Relaxed structures: P63/mmc CuScO2(11-20) on F-43m GaAs(100)

1 cell of CuScO2(11-20) on 4 of GaAs(100), with [1-100] along [001]; the film is strained by +1.6% and −0.7% in the plane and +0.0% along its normal. The learned potential PET-MAD placed the film on the substrate, for up to three pairs of terminations. DFT then relaxed up to 6 Å on each side of the interface, with the rest of the substrate held and the rest of the film rigid, and the same atoms of each slab alone.

The interface (32 As, 24 Cu, 32 Ga, 48 O and 24 Sc atoms), relaxed in r2SCAN+rVV10:
160
Lattice="3.9949 3.9949 0 -7.9899 7.9899 0 0 0 53.76" pbc="T T F"
Ga 0.001 -0.001 6.877
Ga -3.994 3.994 6.877
As -0.006 2.286 6.972
As -0.003 5.702 6.972
As -4.001 6.281 6.972
As -3.998 9.697 6.972
Ga 1.994 1.995 8.48
Ga -2.001 5.99 8.48
Ga 1.993 5.991 8.479
Ga -2.002 9.986 8.479
As -2 3.992 9.927
As 1.999 3.991 9.926
As -5.995 7.987 9.927
As -1.996 7.986 9.926
Ga 0 0 11.335
Ga -3.995 3.995 11.335
Ga 0 3.995 11.335
Ga -3.995 7.99 11.335
As 0 1.997 12.747
As -3.995 5.992 12.747
As 0 5.992 12.747
As -3.995 9.987 12.747
Ga -1.998 1.998 14.16
Ga 1.997 1.998 14.16
Ga -5.992 5.992 14.16
Ga -1.998 5.992 14.16
As -1.998 3.995 15.572
As 1.997 3.995 15.572
As -5.992 7.99 15.572
As -1.998 7.99 15.572
Ga 0 0 16.985
Ga -3.995 3.995 16.985
Ga 0 3.995 16.985
Ga -3.995 7.99 16.985
As 0 1.997 18.397
As -3.995 5.992 18.397
As 0 5.992 18.397
As -3.995 9.987 18.397
Ga -1.998 1.998 19.809
Ga 1.998 1.997 19.809
Ga -5.992 5.992 19.809
Ga -1.998 5.992 19.809
As -1.998 3.995 21.222
As 1.997 3.995 21.222
As -5.992 7.99 21.222
As -1.998 7.99 21.222
Ga -0.005 0.059 22.616
Ga -0.009 4.033 22.637
Ga -3.984 7.941 22.613
Ga 0.003 7.98 22.674
As -4.013 9.985 23.902
As -0.043 2.058 24.035
As -3.923 5.98 24.099
As -0.007 5.984 24.13
Ga -5.966 9.99 25.33
Ga -2.051 9.99 25.299
Ga 1.999 5.988 25.55
Ga -1.953 5.901 25.654
As -6.357 8.008 26.689
As 2.346 3.913 26.87
As -1.887 8.151 26.898
As -2.135 3.862 27.202
Ga -4.173 7.925 27.529
Ga 0.196 3.64 27.83
O 0.414 2.085 29.196
Cu -6.322 8.63 29.171
O -4.785 7.379 29.3
O 0.486 4.782 29.405
Sc 2.463 5.411 29.35
Sc -1.381 9.266 29.464
Cu -0.707 6.099 29.689
O -1.895 7.396 29.785
O -1.529 2.774 30.911
Sc 0.54 3.327 30.91
O 2.571 4.056 30.881
Sc -3.487 7.446 30.946
O -2.833 9.525 30.885
Cu -4.057 10.853 30.9
Cu -2.803 4.068 31.009
O -4.06 5.384 31.005
O 0.521 2.023 32.545
O 0.446 4.774 32.492
Sc 2.46 5.425 32.54
Cu -0.832 6.092 32.51
Cu -6.203 8.717 32.543
O -2.115 7.401 32.615
O -4.894 7.468 32.556
Sc -1.496 9.419 32.577
O -1.565 2.812 34.121
Sc 0.468 3.442 34.133
Cu -2.852 4.095 34.126
O 2.509 4.053 34.133
Sc -3.517 7.44 34.148
O -2.901 9.492 34.142
O -4.125 5.391 34.157
Cu -4.178 10.779 34.151
O 0.516 2.065 35.739
O 0.432 4.819 35.739
Sc 2.473 5.439 35.739
Cu -0.852 6.112 35.737
O -2.144 7.394 35.738
O -4.902 7.475 35.74
Cu -6.183 8.77 35.739
Sc -1.524 9.431 35.739
O -1.565 2.822 37.345
Sc 0.475 3.442 37.345
Cu -2.849 4.114 37.343
O 2.514 4.063 37.345
O -4.142 5.396 37.344
Sc -3.521 7.434 37.345
O -2.905 9.472 37.346
Cu -4.185 10.768 37.345
Cu -0.852 6.112 38.949
O 0.516 2.065 38.951
O 0.432 4.819 38.951
Sc 2.473 5.439 38.951
O -2.144 7.394 38.95
O -4.902 7.475 38.951
Cu -6.183 8.77 38.951
Sc -1.524 9.431 38.951
O -1.565 2.822 40.556
Sc 0.475 3.442 40.557
Cu -2.849 4.114 40.555
O 2.514 4.063 40.557
O -4.142 5.396 40.556
Sc -3.521 7.434 40.556
O -2.905 9.472 40.557
Cu -4.185 10.768 40.557
O 0.516 2.065 42.163
O 0.432 4.819 42.162
Sc 2.473 5.439 42.162
Cu -0.852 6.112 42.161
O -2.144 7.394 42.162
O -4.902 7.475 42.163
Cu -6.183 8.77 42.162
Sc -1.524 9.431 42.162
Sc 0.475 3.442 43.701
Sc -3.522 7.434 43.7
O -1.56 2.82 43.757
Cu -2.847 4.115 43.775
O 2.508 4.064 43.756
O -4.145 5.4 43.755
O -2.9 9.47 43.757
Cu -4.193 10.759 43.778
O 0.524 2.051 45.332
O 0.424 4.83 45.335
Cu -0.89 6.072 45.282
O -2.135 7.383 45.331
O -4.911 7.484 45.334
Cu -6.152 8.798 45.28
Sc 2.472 5.438 45.467
Sc -1.524 9.43 45.466
Sc 0.475 3.438 46.758
Cu -2.741 4.219 46.753
Sc -3.521 7.431 46.758
Cu -4.292 10.658 46.754
O -1.464 2.944 46.887
O 2.413 3.937 46.888
O -4.02 5.495 46.886
O -3.026 9.37 46.885

The strained slab of P63/mmc CuScO2(11-20) alone (24 Cu, 48 O and 24 Sc atoms), relaxed in r2SCAN+rVV10:
96
Lattice="3.9949 3.9949 0 -7.9899 7.9899 0 0 0 30.72" pbc="T T F"
O 0.408 1.957 6.622
O 0.534 4.97 6.622
O -5.032 7.394 6.622
O -2.019 7.519 6.622
Cu -0.729 6.258 6.739
Cu -6.32 8.657 6.739
Sc 2.469 5.46 6.755
Sc -1.527 9.454 6.755
Sc 0.471 3.463 8.03
Sc -3.525 7.457 8.03
O -1.579 2.855 8.18
Cu -2.916 4.071 8.25
O 2.521 4.071 8.181
O -4.133 5.407 8.181
O -2.917 9.506 8.18
Cu -4.135 10.842 8.251
O 0.508 2.083 9.743
O 0.435 4.843 9.743
Cu -0.842 6.145 9.718
O -2.145 7.42 9.743
O -4.905 7.493 9.743
Cu -6.206 8.771 9.717
Sc 2.468 5.461 9.811
Sc -1.528 9.454 9.811
Sc 0.472 3.463 11.327
Sc -3.526 7.456 11.327
O -1.57 2.85 11.361
Cu -2.863 4.123 11.357
O 2.514 4.076 11.36
O -4.138 5.414 11.36
O -2.912 9.498 11.362
Cu -4.186 10.79 11.357
Cu -0.854 6.132 12.95
O 0.514 2.086 12.952
O 0.43 4.84 12.951
Sc 2.471 5.46 12.951
O -2.146 7.414 12.951
O -4.904 7.495 12.952
Cu -6.185 8.79 12.952
Sc -1.526 9.452 12.951
O -1.567 2.842 14.557
Sc 0.473 3.462 14.557
Cu -2.851 4.135 14.556
O 2.512 4.083 14.557
O -4.144 5.417 14.556
Sc -3.523 7.454 14.557
O -2.907 9.493 14.558
Cu -4.187 10.788 14.557
O 0.514 2.086 16.163
O 0.43 4.84 16.163
Sc 2.471 5.46 16.163
Cu -0.854 6.132 16.161
O -2.146 7.414 16.162
O -4.904 7.495 16.163
Cu -6.185 8.79 16.163
Sc -1.526 9.452 16.163
O -1.567 2.842 17.769
Sc 0.473 3.462 17.769
Cu -2.851 4.135 17.767
O 2.512 4.083 17.769
O -4.144 5.417 17.768
Sc -3.523 7.454 17.769
O -2.907 9.493 17.769
Cu -4.187 10.788 17.769
O 0.514 2.086 19.375
O 0.43 4.84 19.375
Sc 2.471 5.46 19.375
Cu -0.854 6.132 19.373
O -2.146 7.414 19.374
O -4.904 7.495 19.375
Cu -6.185 8.79 19.375
Sc -1.526 9.452 19.374
Sc 0.472 3.462 20.913
Sc -3.524 7.454 20.912
O -1.562 2.841 20.969
Cu -2.849 4.135 20.987
O 2.506 4.085 20.968
O -4.147 5.42 20.968
O -2.902 9.49 20.969
Cu -4.195 10.78 20.991
O 0.522 2.072 22.544
O 0.422 4.851 22.547
Cu -0.892 6.092 22.494
O -2.137 7.403 22.543
O -4.913 7.504 22.547
Cu -6.154 8.819 22.492
Sc 2.47 5.458 22.679
Sc -1.526 9.45 22.678
Sc 0.473 3.458 23.97
Cu -2.743 4.24 23.965
Sc -3.523 7.452 23.971
Cu -4.294 10.678 23.966
O -1.466 2.964 24.099
O 2.411 3.958 24.1
O -4.022 5.515 24.098
O -3.028 9.391 24.097

The interface (32 As, 24 Cu, 32 Ga, 48 O and 24 Sc atoms), relaxed in r2SCAN+rVV10:
160
Lattice="3.9949 3.9949 0 -7.9899 7.9899 0 0 0 56" pbc="T T F"
As 0.002 5.972 7.284
As -3.993 9.967 7.284
Ga -1.498 5.989 9.069
Ga 1.494 5.989 9.075
Ga -5.493 9.984 9.069
Ga -2.501 9.984 9.075
As -1.999 3.994 10.395
As 1.998 3.991 10.396
As -5.993 7.989 10.395
As -1.997 7.986 10.396
Ga 0 0.022 11.828
Ga -3.995 4.017 11.828
Ga -0.001 3.974 11.827
Ga -3.996 7.969 11.827
As 0 1.997 13.243
As -3.995 5.992 13.243
As 0 5.992 13.243
As -3.995 9.987 13.243
Ga -1.998 1.998 14.656
Ga 1.997 1.998 14.656
Ga -5.992 5.992 14.656
Ga -1.998 5.992 14.656
As -1.998 3.995 16.068
As 1.997 3.995 16.068
As -5.992 7.99 16.068
As -1.998 7.99 16.068
Ga 0 0 17.48
Ga -3.995 3.995 17.48
Ga 0 3.995 17.48
Ga -3.995 7.99 17.48
As 0 1.997 18.893
As -3.995 5.992 18.893
As 0 5.992 18.893
As -3.995 9.987 18.893
Ga -1.998 1.998 20.305
Ga 1.998 1.997 20.305
Ga -5.992 5.992 20.305
Ga -1.998 5.992 20.305
As -1.998 3.995 21.718
As 1.997 3.995 21.718
As -5.992 7.99 21.718
As -1.998 7.99 21.718
Ga 0 0 23.13
Ga -3.995 3.995 23.13
Ga 0 3.995 23.13
Ga -3.995 7.99 23.13
As 0.119 2.009 24.534
As -4.099 5.987 24.537
As 0.003 5.994 24.51
As -3.99 9.989 24.593
Ga -1.926 2.003 25.805
Ga -2.056 6.004 25.818
Ga -6.042 6.078 26.105
Ga -5.927 9.921 26.109
As -1.998 3.998 27.22
As 2.168 4.115 27.305
As -2.146 7.899 27.31
As -5.991 8 27.698
Ga 0.094 3.762 28.368
Ga -4.075 4.25 28.403
Ga -0.13 0.436 29.103
Ga -3.858 7.598 29.087
As 0.554 2.506 30.211
As -4.471 5.54 30.243
O -3.999 8.591 30.87
O -3.94 11.491 30.902
Sc -5.967 8.095 31.23
O -1.375 6.041 31.316
O 1.47 6.14 31.321
Cu -2.554 7.427 31.333
Sc -1.985 4.1 31.373
Cu 2.64 4.736 31.376
Sc -3.944 10.068 32.596
Sc 0.05 6.07 32.731
O -5.952 6.729 32.722
O -5.937 9.433 32.733
Cu 0.766 2.783 32.806
O -0.575 4.032 32.888
O -3.34 4.131 32.919
Cu -4.676 5.384 32.851
Cu 2.697 4.704 34.276
Cu -2.594 7.441 34.288
O -3.893 8.714 34.253
O -3.994 11.42 34.252
Sc -1.939 4.071 34.443
O 1.455 6.015 34.427
O -1.352 6.13 34.428
Sc -5.94 8.072 34.361
Cu -4.631 5.408 35.945
O -5.911 6.7 35.931
O -5.966 9.445 35.932
Sc -3.942 10.07 35.916
Cu 0.744 2.746 35.957
O -0.54 4.023 36.007
O -3.344 4.13 36.007
Sc 0.051 6.077 35.958
Sc -1.943 4.074 37.557
Cu 2.724 4.75 37.555
O 1.431 6.032 37.556
O -1.327 6.113 37.557
Cu -2.607 7.408 37.557
Sc -5.937 8.073 37.557
O -3.898 8.693 37.557
O -3.982 11.447 37.557
Cu 0.726 2.753 39.161
O -0.566 4.034 39.162
O -3.324 4.115 39.163
Cu -4.605 5.411 39.163
Sc 0.054 6.072 39.163
O -5.896 6.696 39.163
O -5.98 9.45 39.163
Sc -3.939 10.07 39.163
Sc -1.943 4.074 40.768
Cu 2.724 4.75 40.767
O 1.431 6.032 40.768
O -1.327 6.113 40.769
Cu -2.607 7.408 40.769
Sc -5.937 8.073 40.769
O -3.898 8.693 40.769
O -3.982 11.447 40.768
Cu 0.726 2.753 42.373
O -0.566 4.034 42.373
O -3.324 4.115 42.375
Cu -4.605 5.411 42.374
Sc 0.054 6.072 42.374
O -5.896 6.696 42.374
O -5.98 9.45 42.374
Sc -3.939 10.07 42.374
Sc -1.943 4.074 43.98
Cu 2.724 4.75 43.978
O 1.431 6.032 43.979
O -1.327 6.113 43.981
Cu -2.607 7.408 43.98
Sc -5.937 8.073 43.98
O -3.898 8.693 43.98
O -3.982 11.447 43.98
Sc 0.053 6.072 45.518
Sc -3.94 10.07 45.519
Cu 0.729 2.753 45.592
O -0.57 4.038 45.573
O -3.32 4.113 45.575
Cu -4.613 5.402 45.596
O -5.902 6.698 45.574
O -5.975 9.448 45.574
Cu 2.685 4.71 47.1
O 1.44 6.021 47.149
Cu -2.577 7.436 47.098
O -3.89 8.68 47.149
O -1.336 6.122 47.152
O -3.991 11.459 47.153
Sc -1.944 4.073 47.283
Sc -5.937 8.071 47.285
Cu 0.834 2.857 48.571
Cu -4.712 5.301 48.572
Sc 0.054 6.069 48.576
Sc -3.94 10.066 48.576
O -3.446 4.014 48.703
O -0.445 4.133 48.703
O -5.997 6.57 48.705
O -5.879 9.572 48.705
